Relaxed structures from a DFT study of an O vacancy near the interface of amorphous Al2O3 on β-Ga2O3(-201)

They can include metastable forms and reference structures, such as a clean host or a free molecule. Learned potentials proposed many of the starting structures, and made any amorphous part.

A reaction's end (Al48Ga60O161), relaxed in r2SCAN:
269
Lattice="10.5862 0 0 0.3246 10.5813 0 0 0 25.3893" pbc="T T T"
Al 0.455 9.935 0.031
Ga 5.964 8.681 0.125
Ga 3.671 6.659 0.223
Ga 7.822 0.144 0.42
Ga 9.873 2.255 0.35
Ga 1.683 4.236 0.447
O 3.372 4.857 0.828
O 5.441 6.942 0.788
O 7.599 9.076 1.037
O 0.978 2.672 1.091
O 0.391 5.515 1.079
O 4.757 9.954 1.107
O 9.586 0.468 1.18
O 3.876 1.913 1.244
O 6.2 4.021 1.165
O 8.382 6.134 1.167
O 6.647 1.435 1.268
O 2.602 7.693 1.29
O 10.482 8.49 1.313
O 1.841 10.429 1.319
O 8.807 3.386 1.411
Ga 6.451 5.883 2.023
Ga 4.335 3.762 2.093
Ga 2.071 1.602 2.237
Ga 8.685 8.023 2.188
Ga 3.207 9.277 2.171
Ga 1.032 7.188 2.255
Ga 5.062 0.793 2.425
Ga 7.268 2.896 2.488
Ga 9.379 4.944 2.483
Ga 10.836 10.112 2.633
O 4.933 5.31 3.134
O 2.758 3.21 3.173
O 7.114 7.36 3.156
O 3.308 0.387 3.304
O 5.501 2.527 3.339
O 9.888 6.713 3.267
O 7.663 4.636 3.364
O 2.066 6.028 3.432
O 4.28 8.188 3.417
O 1.478 8.832 3.418
O 0.623 1.076 3.495
O 9.253 9.446 3.456
O 6.451 10.255 3.511
O 8.325 1.764 3.607
O 10.516 3.926 3.58
Ga 3.777 6.497 3.959
Ga 5.981 8.535 4.013
Ga 1.653 4.357 4.081
Ga 7.79 0.098 4.161
Ga 10.008 2.261 4.168
Ga 9.746 6.884 5.142
Ga 3.171 0.532 5.163
Ga 5.372 2.651 5.198
Ga 7.556 4.769 5.212
Ga 1.362 8.964 5.261
O 4.879 0.964 5.716
O 9.258 5.208 5.745
O 0.844 7.28 5.746
O 7.069 3.084 5.762
O 3.054 9.437 5.751
O 4.216 3.845 5.945
O 1.484 4.492 5.946
O 6.402 5.969 5.938
O 3.658 6.61 5.867
O 8.603 8.066 5.946
O 5.852 8.712 5.894
O 7.673 0.262 5.998
O 2.038 1.72 5.98
O 9.862 2.398 6.015
O 10.778 10.179 6
Ga 4.842 5.394 6.936
Ga 7.048 7.496 6.947
Ga 4.088 8.356 6.94
Ga 0.476 1.143 7.033
Ga 8.105 2.018 7.02
Ga 2.663 3.257 6.978
Ga 10.282 4.142 7.006
Ga 1.891 6.239 6.968
Ga 9.223 9.605 7.012
Ga 6.244 10.484 6.965
O 9.283 0.787 8.042
O 6.528 1.452 7.998
O 0.91 2.908 8.02
O 8.723 3.563 8.045
O 3.102 5.025 7.991
O 0.346 5.657 8.019
O 5.27 7.129 7.974
O 2.518 7.788 7.959
O 7.451 9.223 7.978
O 4.709 9.894 7.969
O 1.537 0.071 8.228
O 3.708 2.198 8.208
O 5.888 4.341 8.201
O 8.083 6.432 8.21
O 10.268 8.514 8.213
Ga 3.24 0.504 8.756
Ga 5.386 2.667 8.752
Ga 7.573 4.776 8.794
Ga 9.776 6.849 8.797
Ga 1.368 8.971 8.775
Ga 5.162 7.246 9.842
Ga 7.377 9.321 9.837
Ga 8.991 1.037 9.949
Ga 0.781 3.013 9.889
Ga 2.992 5.127 9.862
O 0.214 1.349 10.414
O 2.506 3.443 10.418
O 4.691 5.563 10.428
O 6.869 7.65 10.406
O 9.059 9.788 10.394
O 3.111 0.638 10.608
O 5.411 2.737 10.629
O 4.025 8.45 10.618
O 1.261 9.086 10.634
O 6.198 10.529 10.573
O 10.232 4.246 10.674
O 7.51 4.851 10.667
O 1.858 6.346 10.653
O 9.668 6.98 10.667
Ga 6.764 1.478 11.336
Ga 1.327 0.283 11.6
Ga 4.655 10.018 11.643
Ga 3.562 2.365 11.677
Ga 5.734 4.5 11.69
Ga 0.315 5.803 11.684
Ga 7.891 6.672 11.715
Ga 2.484 7.889 11.657
Ga 10.088 8.751 11.65
Ga 8.726 3.828 11.818
O 1.964 1.804 12.615
O 10.713 10.276 12.647
O 4.665 1.126 12.703
O 7.026 3.317 12.704
O 4.167 3.931 12.65
O 6.343 6.057 12.69
O 8.531 8.197 12.668
O 2.869 9.604 12.659
O 7.524 0.481 12.803
O 9.718 2.576 12.811
O 9.138 5.458 12.811
O 0.692 7.53 12.775
O 5.696 8.905 12.819
O 1.32 4.685 12.856
O 3.482 6.834 12.936
Ga 9.226 0.895 13.352
Ga 0.836 3.003 13.385
Ga 3.003 5.134 13.445
Ga 7.364 9.386 13.4
Ga 5.178 7.267 13.455
Al 2.799 9.735 14.426
Al 4.67 1.199 14.484
Al 6.906 3.365 14.512
Al 9.155 5.506 14.641
Al 0.573 7.649 14.591
O 4.458 10.141 14.94
O 6.3 1.754 14.973
O 1.304 0.247 15.144
O 8.563 3.873 15.066
O 0.209 5.981 15.122
O 9.091 0.987 15.182
O 0.744 2.915 15.211
O 5.688 4.519 15.19
O 2.174 8.237 15.152
O 7.27 9.505 15.244
O 3.535 2.302 15.343
O 2.905 5.042 15.256
O 8.021 6.684 15.325
O 5.346 7.369 15.303
O 9.995 8.757 15.395
Al 6.438 6.064 15.911
Al 1.869 1.716 16.003
Al 7.302 0.678 16.109
Al 4.079 3.885 16.088
Al 9.651 2.731 16.212
Al 5.565 9.057 16.156
Al 10.509 10.357 16.169
Al 1.378 5.16 16.444
Al 8.466 8.305 16.429
Al 2.349 8.314 16.958
O 5.651 0.136 17.057
O 0.112 1.377 17.122
O 7.972 2.26 17.054
O 10.486 4.178 17.179
O 8.726 10.204 17.229
O 1.521 6.784 17.347
O 6.753 8.091 17.334
O 3.957 9.049 17.258
O 2.654 4.165 17.421
O 6.931 5.25 17.39
O 2.611 1.039 17.545
O 1.046 9.459 17.451
O 5.098 3.513 17.656
O 9.317 7.193 17.702
Al 4.1 0.143 17.913
Al 6.977 3.403 18.084
Al 1.083 0.43 18.285
Al 8.211 5.945 18.36
Al 3.813 4.11 18.718
Al 0.335 7.422 18.69
Al 7.792 0.535 18.815
Al 10.222 4.104 18.913
O 8.468 4.253 18.977
Al 6.624 8.271 19.109
O 6.625 1.913 19.165
O 10.708 5.744 19.555
O 2.101 7.904 19.629
O 4.37 0.439 19.665
O 4.173 5.556 19.658
O 7.48 6.805 19.718
O 4.921 8.336 19.713
O 7.543 9.632 19.705
O 9.141 0.688 19.888
O 0.466 2.872 19.857
O 10.298 8.583 19.923
O 1.166 0.172 19.956
O 3.488 2.935 19.998
Al 3.606 7.17 20.113
Al 5.216 2.061 20.28
Al 1.941 3.064 20.821
Al 4.41 9.709 20.797
Al 10.525 1.274 20.902
Al 1.228 9.103 20.852
Al 9.053 9.603 20.867
O 5.814 3.714 20.973
Al 5.027 5.293 21.34
Al 0.326 5.817 21.305
Al 7.984 6.494 21.394
O 1.664 4.655 21.673
O 9.238 5.236 21.836
O 4.084 6.856 21.8
O 2.911 9.425 21.772
O 8.64 8.031 21.927
O 10.597 10.239 21.921
O 5.392 1.47 21.98
O 1.571 1.821 21.958
O 0.9 7.32 22.005
O 6.405 6.236 22.075
O 5.541 9.312 22.086
O 9.493 2.209 22.239
O 8.139 10.55 22.319
Al 6.155 0.064 22.75
Al 5.605 3.131 22.768
O 4.286 4.404 22.769
Al 5.478 7.637 22.828
Al 8.888 3.735 22.899
Al 9.257 0.644 23.216
Al 2.645 4.755 23.176
O 7.19 3.701 23.497
Al 3.098 9.407 23.562
Al 1.733 1.716 23.683
Al 0.973 7.366 23.738
Al 8.62 8.286 23.678
O 6.911 7.957 23.996
O 3.05 0.528 24.108
O 2.057 3.403 24.158
O 2.188 6.128 24.221
O 9.859 7.036 24.245
O 4.262 8.154 24.191
O 1.52 8.948 24.266
O 0.233 1.024 24.362
O 5.268 2.415 24.415
O 9.75 4.143 24.413
O 9.407 9.724 24.405
O 6.195 10.494 24.507
O 8.254 1.668 24.681
Al 4.485 0.969 25.153
Al 6.817 2.88 25.154
Al 9.577 5.654 25.303
